Relaxed surfaces of Bi2Sn2O7 (Fd-3m)

Miller indices refer to the conventional cell with roughly a = 10.6 Å. A slab's termination, or an adsorbate's site, needn't be the most stable one. Unless it was free, the lattice is the bulk crystal's, which may come from another functional.

A (110) slab (8 Bi, 28 O and 8 Sn atoms), relaxed in r2SCAN with the first 12 atoms held:
44
Lattice="7.5132 0 0 0 10.6253 0 0 0 21.9732" pbc="T T F"
O 4.088 3.984 10.655
O 7.182 3.984 10.655
O 0.331 6.641 10.655
O 3.425 6.641 10.655
Bi 1.878 2.656 10.987
Sn 5.635 2.656 10.987
Sn 1.878 7.969 10.987
Bi 5.635 7.969 10.987
O 4.088 1.328 11.318
O 7.182 1.328 11.318
O 0.331 9.297 11.318
O 3.425 9.297 11.318
Sn 1.878 8.017 7.22
Bi 5.635 7.478 7.357
O 0.288 6.757 7.667
O 3.469 6.757 7.667
O 4.9 4.105 7.793
O 6.37 4.105 7.793
O 5.635 9.116 8.645
Sn 3.765 5.269 9.038
Sn 7.505 5.269 9.038
O 1.878 4.522 9.107
O 1.878 8.802 9.12
O 5.635 6.337 9.2
O 5.635 1.471 9.258
Bi 3.817 0.111 9.399
Bi 7.453 0.111 9.399
O 1.878 1.225 9.406
Bi 0.06 5.423 12.575
Bi 3.696 5.423 12.575
O 5.635 6.538 12.567
O 1.878 6.783 12.715
O 1.878 1.024 12.773
O 5.635 3.489 12.853
O 5.635 9.835 12.866
Sn 0.008 10.582 12.935
Sn 3.748 10.582 12.935
O 1.878 3.803 13.328
O 1.143 9.418 14.18
O 2.613 9.418 14.18
O 4.044 1.445 14.307
O 7.225 1.445 14.307
Bi 1.878 2.166 14.616
Sn 5.635 2.704 14.753

A (110) slab with OH added as an adsorbate (8 Bi, 1 H, 29 O and 8 Sn atoms, net moment 1 μB), relaxed in r2SCAN with the first 28 atoms held:
46
Lattice="7.5132 0 0 0 10.6253 0 0 0 21.9732" pbc="T T F"
Sn 1.878 8.017 5.97
Bi 5.635 7.478 6.107
O 0.288 6.757 6.417
O 3.469 6.757 6.417
O 4.9 4.105 6.543
O 6.37 4.105 6.543
O 5.635 9.116 7.395
Sn 3.765 5.269 7.788
Sn 7.505 5.269 7.788
O 1.878 4.522 7.857
O 5.635 6.337 7.95
O 1.878 8.802 7.87
O 5.635 1.471 8.008
Bi 3.817 0.111 8.149
Bi 7.453 0.111 8.149
O 1.878 1.225 8.156
O 4.088 3.984 9.405
O 7.182 3.984 9.405
O 0.331 6.641 9.405
O 3.425 6.641 9.405
Bi 1.878 2.656 9.737
Sn 5.635 2.656 9.737
Sn 1.878 7.969 9.737
Bi 5.635 7.969 9.737
O 4.088 1.328 10.068
O 7.182 1.328 10.068
O 0.331 9.297 10.068
O 3.425 9.297 10.068
Bi 3.687 5.44 11.315
O 5.615 6.559 11.335
Bi 0.066 5.405 11.376
O 1.852 1.069 11.486
O 1.866 6.789 11.477
O 5.599 3.497 11.605
O 5.621 9.847 11.613
Sn 3.729 10.605 11.675
Sn 7.503 10.588 11.669
O 1.875 3.801 11.985
O 2.473 9.303 12.665
O 3.988 1.421 13.112
O 7.145 1.431 13.053
O 1.249 9.883 13.176
Bi 1.75 2.217 13.361
Sn 5.615 2.681 13.427
O 7.191 4.028 13.971
H 7.039 4.502 14.796

A (110) slab with OH added as an adsorbate (8 Bi, 1 H, 29 O and 8 Sn atoms, net moment 1 μB), relaxed in r2SCAN with the first 28 atoms held:
46
Lattice="7.5132 0 0 0 10.6253 0 0 0 21.9732" pbc="T T F"
Sn 1.878 8.017 5.97
Bi 5.635 7.478 6.107
O 0.288 6.757 6.417
O 3.469 6.757 6.417
O 4.9 4.105 6.543
O 6.37 4.105 6.543
O 5.635 9.116 7.395
Sn 3.765 5.269 7.788
Sn 7.505 5.269 7.788
O 1.878 4.522 7.857
O 5.635 6.337 7.95
O 1.878 8.802 7.87
O 5.635 1.471 8.008
Bi 3.817 0.111 8.149
Bi 7.453 0.111 8.149
O 1.878 1.225 8.156
O 4.088 3.984 9.405
O 7.182 3.984 9.405
O 0.331 6.641 9.405
O 3.425 6.641 9.405
Bi 1.878 2.656 9.737
Sn 5.635 2.656 9.737
Sn 1.878 7.969 9.737
Bi 5.635 7.969 9.737
O 4.088 1.328 10.068
O 7.182 1.328 10.068
O 0.331 9.297 10.068
O 3.425 9.297 10.068
Bi 0.001 5.391 11.313
O 5.606 6.55 11.337
Bi 3.643 5.426 11.415
O 1.907 0.926 11.539
O 1.877 6.843 11.503
Sn 3.776 0.011 11.637
O 5.709 3.447 11.624
O 5.634 9.828 11.603
Sn 0.009 0.018 11.65
O 1.756 3.736 11.848
O 1.291 9.277 12.985
O 2.604 9.325 13.028
O 7.214 1.263 13.146
O 4.057 1.432 13.077
Bi 2.08 2.41 13.435
Sn 5.745 2.662 13.542
O 3.349 4.233 13.85
H 3.69 4.409 14.732

A (110) slab (8 Bi, 28 O and 8 Sn atoms), relaxed in r2SCAN with the first 28 atoms held:
44
Lattice="7.5132 0 0 0 10.6253 0 0 0 21.9732" pbc="T T F"
Sn 1.878 8.017 5.97
Bi 5.635 7.478 6.107
O 0.288 6.757 6.417
O 3.469 6.757 6.417
O 4.9 4.105 6.543
O 6.37 4.105 6.543
O 5.635 9.116 7.395
Sn 3.765 5.269 7.788
Sn 7.505 5.269 7.788
O 1.878 4.522 7.857
O 5.635 6.337 7.95
O 1.878 8.802 7.87
O 5.635 1.471 8.008
Bi 3.817 0.111 8.149
Bi 7.453 0.111 8.149
O 1.878 1.225 8.156
O 4.088 3.984 9.405
O 7.182 3.984 9.405
O 0.331 6.641 9.405
O 3.425 6.641 9.405
Bi 1.878 2.656 9.737
Sn 5.635 2.656 9.737
Sn 1.878 7.969 9.737
Bi 5.635 7.969 9.737
O 4.088 1.328 10.068
O 7.182 1.328 10.068
O 0.331 9.297 10.068
O 3.425 9.297 10.068
Bi 0.094 5.413 11.339
Bi 3.719 5.393 11.309
O 5.608 6.534 11.316
O 1.864 1.052 11.439
O 1.853 6.782 11.469
O 5.556 3.485 11.604
O 5.626 9.822 11.6
Sn 3.741 10.591 11.665
Sn 7.49 10.606 11.668
O 1.797 3.779 12.069
O 2.466 9.325 12.677
O 7.134 1.471 13.016
O 3.984 1.389 13.093
O 1.279 9.985 13.198
Bi 1.789 2.086 13.358
Sn 5.548 2.704 13.506

A (110) slab (8 Bi, 28 O and 8 Sn atoms), relaxed in HSE06+D4 with the first 28 atoms held:
44
Lattice="7.5132 0 0 0 10.6253 0 0 0 21.9732" pbc="T T F"
Sn 1.878 8.017 5.97
Bi 5.635 7.478 6.107
O 0.288 6.757 6.417
O 3.469 6.757 6.417
O 4.9 4.105 6.543
O 6.37 4.105 6.543
O 5.635 9.116 7.395
Sn 3.765 5.269 7.788
Sn 7.505 5.269 7.788
O 1.878 4.522 7.857
O 5.635 6.337 7.95
O 1.878 8.802 7.87
O 5.635 1.471 8.008
Bi 3.817 0.111 8.149
Bi 7.453 0.111 8.149
O 1.878 1.225 8.156
O 4.088 3.984 9.405
O 7.182 3.984 9.405
O 0.331 6.641 9.405
O 3.425 6.641 9.405
Bi 1.878 2.656 9.737
Sn 5.635 2.656 9.737
Sn 1.878 7.969 9.737
Bi 5.635 7.969 9.737
O 4.088 1.328 10.068
O 7.182 1.328 10.068
O 0.331 9.297 10.068
O 3.425 9.297 10.068
Bi 0.101 5.422 11.303
Bi 3.729 5.397 11.271
O 5.607 6.529 11.28
O 1.863 1.058 11.409
O 1.854 6.77 11.442
O 5.549 3.486 11.59
O 5.624 9.825 11.587
Sn 3.74 10.589 11.643
Sn 7.483 10.603 11.645
O 1.796 3.776 12.017
O 2.45 9.343 12.639
O 7.14 1.475 12.976
O 3.974 1.389 13.056
O 1.274 9.981 13.147
Bi 1.785 2.09 13.296
Sn 5.545 2.69 13.476

A (110) slab with OH added as an adsorbate (8 Bi, 1 H, 29 O and 8 Sn atoms, net moment 1 μB), relaxed in HSE06+D4 with the first 28 atoms held:
46
Lattice="7.5132 0 0 0 10.6253 0 0 0 21.9732" pbc="T T F"
Sn 1.878 8.017 5.97
Bi 5.635 7.478 6.107
O 0.288 6.757 6.417
O 3.469 6.757 6.417
O 4.9 4.105 6.543
O 6.37 4.105 6.543
O 5.635 9.116 7.395
Sn 3.765 5.269 7.788
Sn 7.505 5.269 7.788
O 1.878 4.522 7.857
O 5.635 6.337 7.95
O 1.878 8.802 7.87
O 5.635 1.471 8.008
Bi 3.817 0.111 8.149
Bi 7.453 0.111 8.149
O 1.878 1.225 8.156
O 4.088 3.984 9.405
O 7.182 3.984 9.405
O 0.331 6.641 9.405
O 3.425 6.641 9.405
Bi 1.878 2.656 9.737
Sn 5.635 2.656 9.737
Sn 1.878 7.969 9.737
Bi 5.635 7.969 9.737
O 4.088 1.328 10.068
O 7.182 1.328 10.068
O 0.331 9.297 10.068
O 3.425 9.297 10.068
Bi 7.506 5.394 11.272
O 5.621 6.54 11.295
Bi 3.629 5.439 11.381
O 1.906 0.923 11.501
O 1.88 6.832 11.474
Sn 0.011 0.018 11.625
Sn 3.776 0.013 11.614
O 5.727 3.439 11.611
O 5.632 9.837 11.572
O 1.801 3.744 11.798
O 4.05 1.435 13.044
O 1.309 9.292 12.953
O 2.602 9.333 12.991
O 7.213 1.249 13.115
Bi 2.103 2.431 13.385
Sn 5.763 2.643 13.519
O 3.323 4.238 13.842
H 3.712 4.356 14.711

A (110) slab (12 Bi, 42 O and 12 Sn atoms), relaxed in r2SCAN with the first 26 atoms held:
66
Lattice="7.5132 0 0 0 10.6253 0 0 0 25.7298" pbc="T T F"
Bi 1.878 2.656 10.987
Sn 5.635 2.656 10.987
Sn 1.878 7.969 10.987
Bi 5.635 7.969 10.987
O 4.088 1.328 11.318
O 7.182 1.328 11.318
O 0.331 9.297 11.318
O 3.425 9.297 11.318
Sn 0 0 12.865
Sn 3.757 0 12.865
O 1.878 0.86 12.865
O 5.635 3.516 12.865
O 1.878 3.984 12.865
Bi 0 5.313 12.865
Bi 3.757 5.313 12.865
O 5.635 6.641 12.865
O 1.878 7.109 12.865
O 5.635 9.766 12.865
O 4.088 1.328 14.412
O 7.182 1.328 14.412
O 0.331 9.297 14.412
O 3.425 9.297 14.412
Bi 1.878 2.656 14.743
Sn 5.635 2.656 14.743
Sn 1.878 7.969 14.743
Bi 5.635 7.969 14.743
Sn 1.878 7.955 7.24
Bi 5.635 7.383 7.429
O 0.295 6.721 7.749
O 3.461 6.721 7.749
O 4.898 4.152 7.856
O 6.372 4.152 7.856
O 5.635 9.022 8.765
O 1.878 8.81 9.12
O 1.878 4.47 9.199
Sn 0.002 5.257 9.163
Sn 3.755 5.257 9.163
O 1.878 1.171 9.293
O 5.635 1.443 9.266
O 5.635 6.317 9.294
Bi 3.793 0.095 9.352
Bi 7.476 0.095 9.352
O 4.075 3.947 10.714
O 7.194 3.947 10.714
O 0.3 6.632 10.732
O 3.456 6.632 10.732
O 4.075 3.947 15.015
O 7.194 3.947 15.015
O 0.3 6.632 14.998
O 3.456 6.632 14.998
Bi 3.793 0.095 16.378
Bi 7.476 0.095 16.378
O 1.878 1.171 16.436
O 5.635 6.317 16.436
O 5.635 1.443 16.464
O 1.878 4.47 16.531
Sn 0.002 5.257 16.567
Sn 3.755 5.257 16.567
O 1.878 8.81 16.61
O 5.635 9.022 16.964
O 4.898 4.152 17.874
O 6.372 4.152 17.874
O 0.295 6.721 17.981
O 3.461 6.721 17.981
Bi 5.635 7.383 18.301
Sn 1.878 7.955 18.489

A (110) slab (12 Bi, 42 O and 12 Sn atoms), relaxed in r2SCAN with the first 38 atoms held:
66
Lattice="7.5132 0 0 0 10.6253 0 0 0 25.7298" pbc="T T F"
Sn 1.878 7.955 5.99
Bi 5.635 7.383 6.179
O 0.295 6.721 6.499
O 3.461 6.721 6.499
O 4.898 4.152 6.606
O 6.372 4.152 6.606
O 5.635 9.022 7.515
O 1.878 4.47 7.949
Sn 0.002 5.257 7.913
Sn 3.755 5.257 7.913
O 1.878 8.81 7.87
O 1.878 1.171 8.043
O 5.635 1.443 8.016
O 5.635 6.317 8.044
Bi 3.793 0.095 8.102
Bi 7.476 0.095 8.102
O 4.075 3.947 9.464
O 7.194 3.947 9.464
O 0.3 6.632 9.482
O 3.456 6.632 9.482
Bi 1.878 2.656 9.737
Sn 5.635 2.656 9.737
Sn 1.878 7.969 9.737
Bi 5.635 7.969 9.737
O 4.088 1.328 10.068
O 7.182 1.328 10.068
O 0.331 9.297 10.068
O 3.425 9.297 10.068
Sn 0 0 11.615
Sn 3.757 0 11.615
O 1.878 0.86 11.615
O 5.635 3.516 11.615
O 1.878 3.984 11.615
Bi 0 5.313 11.615
Bi 3.757 5.313 11.615
O 5.635 6.641 11.615
O 1.878 7.109 11.615
O 5.635 9.766 11.615
O 4.085 1.305 13.16
O 7.185 1.305 13.16
O 0.346 9.335 13.207
O 3.411 9.335 13.207
Sn 1.878 7.929 13.544
Sn 5.635 2.643 13.553
Bi 5.635 7.906 13.564
Bi 1.878 2.87 13.688
O 0.294 6.619 13.811
O 3.463 6.619 13.811
O 4.082 3.948 13.866
O 7.188 3.948 13.866
Bi 3.775 0.116 15.095
Bi 7.494 0.116 15.095
O 1.878 1.234 15.22
O 5.635 1.455 15.247
O 5.635 6.326 15.272
O 1.878 4.514 15.372
Sn 3.783 5.28 15.411
Sn 7.487 5.28 15.411
O 1.878 8.793 15.398
O 5.635 9.016 15.716
O 4.899 4.168 16.727
O 6.371 4.168 16.727
O 0.283 6.748 16.808
O 3.473 6.748 16.808
Bi 5.635 7.461 17.12
Sn 1.878 7.993 17.289

A (110) slab with CO added as an adsorbate (12 Bi, 1 C, 43 O and 12 Sn atoms), relaxed in r2SCAN with the first 38 atoms held:
68
Lattice="7.5132 0 0 0 10.6253 0 0 0 25.7298" pbc="T T F"
Sn 1.878 7.955 5.99
Bi 5.635 7.383 6.179
O 0.295 6.721 6.499
O 3.461 6.721 6.499
O 4.898 4.152 6.606
O 6.372 4.152 6.606
O 5.635 9.022 7.515
O 1.878 4.47 7.949
Sn 0.002 5.257 7.913
Sn 3.755 5.257 7.913
O 1.878 8.81 7.87
O 1.878 1.171 8.043
O 5.635 1.443 8.016
O 5.635 6.317 8.044
Bi 3.793 0.095 8.102
Bi 7.476 0.095 8.102
O 4.075 3.947 9.464
O 7.194 3.947 9.464
O 0.3 6.632 9.482
O 3.456 6.632 9.482
Bi 1.878 2.656 9.737
Sn 5.635 2.656 9.737
Sn 1.878 7.969 9.737
Bi 5.635 7.969 9.737
O 4.088 1.328 10.068
O 7.182 1.328 10.068
O 0.331 9.297 10.068
O 3.425 9.297 10.068
Sn 0 0 11.615
Sn 3.757 0 11.615
O 1.878 0.86 11.615
O 5.635 3.516 11.615
O 1.878 3.984 11.615
Bi 0 5.313 11.615
Bi 3.757 5.313 11.615
O 5.635 6.641 11.615
O 1.878 7.109 11.615
O 5.635 9.766 11.615
O 4.069 1.288 13.178
O 7.17 1.301 13.16
O 0.375 9.35 13.214
O 3.419 9.312 13.196
Sn 1.87 7.93 13.535
Sn 5.608 2.622 13.567
Bi 5.528 7.921 13.592
Bi 1.854 2.824 13.686
O 4.036 3.915 13.844
O 0.372 6.561 13.797
O 3.468 6.631 13.81
O 7.144 3.882 14.024
Bi 3.762 0.078 15.137
Bi 7.474 0.073 15.087
O 1.852 1.204 15.218
O 5.651 6.313 15.164
O 5.644 1.428 15.265
O 1.887 4.475 15.389
Sn 0.015 5.311 15.41
Sn 3.779 5.262 15.369
O 1.948 8.775 15.403
O 5.584 8.946 15.721
O 5.021 4.067 16.512
O 3.524 6.652 16.837
O 0.37 6.77 16.784
O 6.176 4.79 17.018
Bi 5.682 7.308 17.143
Sn 1.971 7.977 17.292
C 4.398 1.425 17.992
O 5.064 1.826 18.805

A (110) slab (12 Bi, 42 O and 12 Sn atoms), relaxed in r2SCAN with the first 38 atoms held:
66
Lattice="7.5132 0 0 0 10.6253 0 0 0 25.7298" pbc="T T F"
Sn 1.878 7.955 5.99
Bi 5.635 7.383 6.179
O 0.295 6.721 6.499
O 3.461 6.721 6.499
O 4.898 4.152 6.606
O 6.372 4.152 6.606
O 5.635 9.022 7.515
O 1.878 4.47 7.949
Sn 0.002 5.257 7.913
Sn 3.755 5.257 7.913
O 1.878 8.81 7.87
O 1.878 1.171 8.043
O 5.635 1.443 8.016
O 5.635 6.317 8.044
Bi 3.793 0.095 8.102
Bi 7.476 0.095 8.102
O 4.075 3.947 9.464
O 7.194 3.947 9.464
O 0.3 6.632 9.482
O 3.456 6.632 9.482
Bi 1.878 2.656 9.737
Sn 5.635 2.656 9.737
Sn 1.878 7.969 9.737
Bi 5.635 7.969 9.737
O 4.088 1.328 10.068
O 7.182 1.328 10.068
O 0.331 9.297 10.068
O 3.425 9.297 10.068
Sn 0 0 11.615
Sn 3.757 0 11.615
O 1.878 0.86 11.615
O 5.635 3.516 11.615
O 1.878 3.984 11.615
Bi 0 5.313 11.615
Bi 3.757 5.313 11.615
O 5.635 6.641 11.615
O 1.878 7.109 11.615
O 5.635 9.766 11.615
O 4.065 1.287 13.178
O 7.167 1.299 13.162
O 0.374 9.347 13.214
O 3.417 9.323 13.206
Sn 1.869 7.928 13.537
Sn 5.607 2.621 13.571
Bi 5.547 7.917 13.594
Bi 1.853 2.828 13.691
O 4.037 3.914 13.846
O 0.367 6.563 13.796
O 3.466 6.63 13.809
O 7.145 3.88 14.03
Bi 3.756 0.065 15.116
Bi 7.466 0.077 15.095
O 1.853 1.203 15.22
O 5.653 6.314 15.159
O 5.633 1.419 15.263
O 1.888 4.479 15.387
Sn 0.016 5.314 15.412
Sn 3.783 5.262 15.372
O 1.952 8.777 15.401
O 5.588 8.946 15.703
O 5.026 4.075 16.519
O 3.529 6.657 16.835
O 0.373 6.778 16.778
O 6.178 4.808 17.018
Bi 5.686 7.311 17.141
Sn 1.975 7.98 17.291

A (110) slab (12 Bi, 42 O and 12 Sn atoms), relaxed in HSE06+D4 with the first 38 atoms held:
66
Lattice="7.5132 0 0 0 10.6253 0 0 0 25.7298" pbc="T T F"
Sn 1.878 7.955 5.99
Bi 5.635 7.383 6.179
O 0.295 6.721 6.499
O 3.461 6.721 6.499
O 4.898 4.152 6.606
O 6.372 4.152 6.606
O 5.635 9.022 7.515
O 1.878 4.47 7.949
Sn 0.002 5.257 7.913
Sn 3.755 5.257 7.913
O 1.878 8.81 7.87
O 1.878 1.171 8.043
O 5.635 1.443 8.016
O 5.635 6.317 8.044
Bi 3.793 0.095 8.102
Bi 7.476 0.095 8.102
O 4.075 3.947 9.464
O 7.194 3.947 9.464
O 0.3 6.632 9.482
O 3.456 6.632 9.482
Bi 1.878 2.656 9.737
Sn 5.635 2.656 9.737
Sn 1.878 7.969 9.737
Bi 5.635 7.969 9.737
O 4.088 1.328 10.068
O 7.182 1.328 10.068
O 0.331 9.297 10.068
O 3.425 9.297 10.068
Sn 0 0 11.615
Sn 3.757 0 11.615
O 1.878 0.86 11.615
O 5.635 3.516 11.615
O 1.878 3.984 11.615
Bi 0 5.313 11.615
Bi 3.757 5.313 11.615
O 5.635 6.641 11.615
O 1.878 7.109 11.615
O 5.635 9.766 11.615
O 7.161 1.295 13.143
O 4.069 1.286 13.161
O 3.417 9.325 13.187
O 0.381 9.353 13.196
Sn 5.607 2.625 13.543
Sn 1.865 7.93 13.509
Bi 5.518 7.925 13.549
Bi 1.855 2.824 13.644
O 0.381 6.553 13.745
O 4.03 3.913 13.79
O 3.473 6.638 13.762
O 7.152 3.88 13.968
Bi 7.46 0.088 15.044
Bi 3.75 0.075 15.07
O 5.656 6.319 15.086
O 1.849 1.183 15.159
O 5.635 1.415 15.215
O 1.892 4.483 15.313
Sn 0.021 5.309 15.341
Sn 3.784 5.26 15.304
O 1.965 8.767 15.36
O 5.579 8.941 15.649
O 5.055 4.078 16.404
O 0.368 6.773 16.697
O 3.538 6.641 16.764
O 6.188 4.79 16.913
Bi 5.691 7.304 17.043
Sn 1.976 7.951 17.23
